Relaxed structures: Pm-3n Mo3Si(111) on P63/mmc TaS2(0001)

1 cell of Mo3Si(111) on 4 of TaS2(0001), with [1-10] along [11-20]; the film is strained by −3.8% and −3.8% in the plane and +3.1% along its normal. The learned potential PET-MAD placed the film on the substrate, for up to three pairs of terminations. DFT then relaxed up to 6 Å on each side of the interface, with the rest of the substrate held and the rest of the film rigid, and the same atoms of each slab alone.

The interface (27 Mo, 16 S, 9 Si and 8 Ta atoms), relaxed in r2SCAN+rVV10:
60
Lattice="6.6439 0 0 -3.322 5.7538 0 0 0 38.4" pbc="T T F"
S -0.005 1.924 7.644
S 3.317 1.924 7.644
S -1.666 4.801 7.644
S 1.656 4.801 7.644
Ta -0.003 0.008 9.203
Ta 3.319 0.008 9.203
Ta -1.664 2.885 9.203
Ta 1.658 2.885 9.203
S -0.001 1.929 10.749
S 3.321 1.929 10.749
S -1.662 4.806 10.749
S 1.66 4.806 10.749
S 1.657 0.979 13.675
S 5.001 0.965 13.676
S -0.004 3.83 13.675
S 3.327 3.843 13.701
Ta 0.023 0.024 15.228
Ta 3.326 0.007 15.203
Ta 1.639 2.89 15.227
Ta 4.992 2.859 15.229
S 1.697 0.935 16.804
S 4.941 0.954 16.806
S 3.324 3.844 16.803
S 0.015 3.886 16.805
Mo 4.402 2.564 18.613
Mo 1.681 3.545 18.614
Mo -2.751 5.418 18.611
Si 0.003 1.924 19.619
Mo 2.609 1.462 20.074
Mo -0.898 4.407 20.073
Mo 1.626 5.654 20.073
Si 3.327 3.842 20.823
Mo 0.863 0.498 21.577
Mo 4.985 1.893 21.578
Mo 0.811 3.378 21.576
Si 3.328 0.005 22.267
Mo 2.489 2.39 22.997
Mo -1.642 3.843 22.998
Mo 2.489 5.292 22.994
Si 0.005 1.923 23.756
Mo 1.665 0.008 24.464
Mo 4.158 1.447 24.463
Mo 0.837 4.317 24.464
Si 3.328 3.842 25.19
Mo 5.819 0.475 25.915
Mo 1.677 1.929 25.916
Mo -0.834 3.366 25.915
Si 3.329 0.007 26.638
Mo 4.147 2.397 27.35
Mo 1.668 3.855 27.347
Mo -2.475 5.273 27.349
Si 0.008 1.925 28.061
Mo 4.99 0.081 28.829
Mo 2.433 1.406 28.828
Mo -0.757 4.282 28.827
Si 3.327 3.841 29.45
Mo 0.729 0.417 30.199
Mo 4.994 2.053 30.198
Mo 0.948 3.297 30.201
Si 3.327 0.004 30.842

The strained slab of Pm-3n Mo3Si(111) alone (27 Mo and 9 Si atoms), relaxed in r2SCAN+rVV10:
36
Lattice="6.6439 0 0 -3.322 5.7538 0 0 0 25.6" pbc="T T F"
Mo 4.289 2.609 6.683
Mo 1.792 3.609 6.688
Mo -2.72 5.299 6.694
Si 0.005 1.924 7.411
Mo 2.609 1.458 8.056
Mo -0.892 4.398 8.055
Mo 1.638 5.651 8.052
Si 3.333 3.838 8.867
Mo 5.009 1.872 9.546
Mo 0.79 3.362 9.547
Mo 0.869 0.521 9.551
Si 3.332 0.001 10.249
Mo 2.484 2.391 10.982
Mo -1.637 3.83 10.985
Mo 2.499 5.29 10.979
Si 0.007 1.918 11.734
Mo 1.668 0.003 12.442
Mo 4.162 1.443 12.441
Mo 0.84 4.313 12.442
Si 3.332 3.838 13.169
Mo 5.822 0.47 13.893
Mo 1.68 1.925 13.895
Mo -0.831 3.361 13.893
Si 3.332 0.003 14.616
Mo 4.151 2.392 15.328
Mo 1.671 3.85 15.326
Mo -2.472 5.269 15.328
Si 0.011 1.92 16.04
Mo 4.993 0.076 16.807
Mo 2.436 1.401 16.807
Mo -0.754 4.278 16.805
Si 3.33 3.836 17.428
Mo 0.732 0.412 18.178
Mo 4.997 2.048 18.176
Mo 0.951 3.293 18.179
Si 0.008 5.753 18.821

The interface (27 Mo, 16 S, 9 Si and 8 Ta atoms), relaxed in r2SCAN+rVV10:
60
Lattice="6.6439 0 0 -3.322 5.7538 0 0 0 38.4" pbc="T T F"
S -0.005 1.924 7.691
S 3.317 1.924 7.691
S -1.666 4.801 7.691
S 1.656 4.801 7.691
Ta -0.003 0.008 9.25
Ta 3.319 0.008 9.25
Ta -1.664 2.885 9.25
Ta 1.658 2.885 9.25
S -0.001 1.929 10.796
S 3.321 1.929 10.796
S -1.662 4.806 10.796
S 1.66 4.806 10.796
S 1.664 0.948 13.712
S 4.963 0.975 13.716
S 3.321 3.844 13.744
S 0.017 3.857 13.714
Ta -0.008 0.053 15.235
Ta 1.629 2.847 15.237
Ta -1.611 2.875 15.236
Ta 3.321 0.007 15.257
S 3.322 3.842 16.711
S 1.644 0.923 16.857
S 4.953 1.003 16.852
S 0.047 3.851 16.855
Si 3.321 3.835 18.885
Mo 5.028 1.626 19.244
Mo 0.552 3.47 19.247
Mo 1.057 0.662 19.251
Si 3.322 0.004 20.125
Mo 2.39 2.429 20.718
Mo -1.636 3.738 20.713
Mo 2.561 5.344 20.717
Si -0.003 1.918 21.482
Mo 4.145 1.449 22.188
Mo 0.835 4.315 22.193
Mo -1.666 5.746 22.191
Si 3.321 3.836 22.877
Mo 5.802 0.473 23.648
Mo 1.667 1.915 23.649
Mo -0.833 3.364 23.649
Si -0.003 5.752 24.379
Mo 4.151 2.391 25.106
Mo 1.656 3.836 25.106
Mo -2.494 5.275 25.105
Si -0.001 1.918 25.814
Mo 4.995 0.002 26.555
Mo 2.479 1.446 26.555
Mo -0.837 4.301 26.555
Si 3.321 3.835 27.278
Mo 0.799 0.472 27.992
Mo 4.992 1.945 27.988
Mo 0.847 3.332 27.992
Si 3.322 0 28.637
Mo 2.568 2.369 29.461
Mo -1.675 3.914 29.462
Mo 2.427 5.218 29.462
Si -0.003 1.911 30.121
Mo 1.742 0.204 30.768
Mo 4.293 1.264 30.767
Mo 0.611 4.266 30.766

The strained slab of Pm-3n Mo3Si(111) alone (27 Mo and 9 Si atoms), relaxed in r2SCAN+rVV10:
36
Lattice="6.6439 0 0 -3.322 5.7538 0 0 0 25.6" pbc="T T F"
Si 3.323 3.824 6.772
Mo 0.935 0.562 7.378
Mo 5.001 1.769 7.368
Mo 0.682 3.404 7.374
Si -0.005 5.748 8.134
Mo 2.401 2.438 8.766
Mo -1.663 3.735 8.767
Mo 2.564 5.315 8.764
Si -0.007 1.91 9.53
Mo 4.13 1.433 10.252
Mo 0.83 4.321 10.258
Mo -1.658 5.736 10.257
Si 3.318 3.83 10.932
Mo 5.798 0.465 11.688
Mo 1.667 1.91 11.692
Mo -0.84 3.36 11.691
Si -0.007 5.746 12.432
Mo 4.147 2.386 13.159
Mo 1.653 3.83 13.159
Mo -2.498 5.27 13.158
Si -0.005 1.913 13.867
Mo 2.475 1.44 14.608
Mo -0.841 4.295 14.608
Mo 1.67 5.75 14.609
Si 3.317 3.83 15.332
Mo 0.796 0.467 16.045
Mo 4.988 1.939 16.042
Mo 0.843 3.326 16.045
Si -0.004 5.748 16.69
Mo 2.564 2.363 17.514
Mo -1.678 3.908 17.516
Mo 2.424 5.213 17.515
Si -0.006 1.905 18.174
Mo 1.738 0.198 18.821
Mo 4.289 1.258 18.82
Mo 0.607 4.261 18.82
